Relaxed structures: F-43m CdTe(110) on F-43m ZnS(110)

2 cells of CdTe(110) on 3 of ZnS(110), with [001] along [1-1-2]; the film is strained by +0.8% and +0.8% in the plane and −0.6% along its normal. The learned potential PET-MAD placed the film on the substrate, for up to three pairs of terminations. DFT then relaxed up to 6 Å on each side of the interface, with the rest of the substrate held and the rest of the film rigid, and the same atoms of each slab alone.

The strained slab of F-43m CdTe(110) alone (20 Cd and 20 Te atoms), relaxed in r2SCAN+rVV10:
40
Lattice="3.7975 5.3705 0 -7.595 5.3705 0 0 0 34.56" pbc="T T F"
Te 0.127 6.025 6.779
Te -3.67 8.71 6.779
Cd 1.276 3.619 7.569
Cd -2.521 6.305 7.569
Cd 0.967 7.217 9.177
Cd -2.83 9.903 9.177
Te 0.013 1.842 9.289
Te -3.784 4.527 9.289
Cd 0.997 3.237 11.543
Cd -2.801 5.922 11.543
Te 0.035 5.907 11.543
Te -3.763 8.593 11.543
Te 0.035 1.879 13.838
Te -3.763 4.565 13.838
Cd 0.997 7.265 13.838
Cd -2.801 9.95 13.838
Cd 0.997 3.237 16.133
Cd -2.801 5.922 16.133
Te 0.035 5.907 16.132
Te -3.763 8.593 16.132
Te 0.035 1.879 18.427
Te -3.763 4.565 18.427
Cd 0.997 7.265 18.427
Cd -2.801 9.95 18.427
Cd 0.997 3.237 20.722
Cd -2.801 5.922 20.722
Te 0.035 5.907 20.722
Te -3.763 8.593 20.722
Te 0.035 1.879 23.017
Te -3.763 4.565 23.017
Cd 0.997 7.265 23.017
Cd -2.801 9.95 23.017
Te 0.013 5.87 25.271
Te -3.784 8.555 25.271
Cd 0.968 3.189 25.383
Cd -2.83 5.875 25.383
Cd -2.521 2.277 26.991
Cd -6.319 4.962 26.991
Te 0.127 1.997 27.781
Te -3.67 4.682 27.781
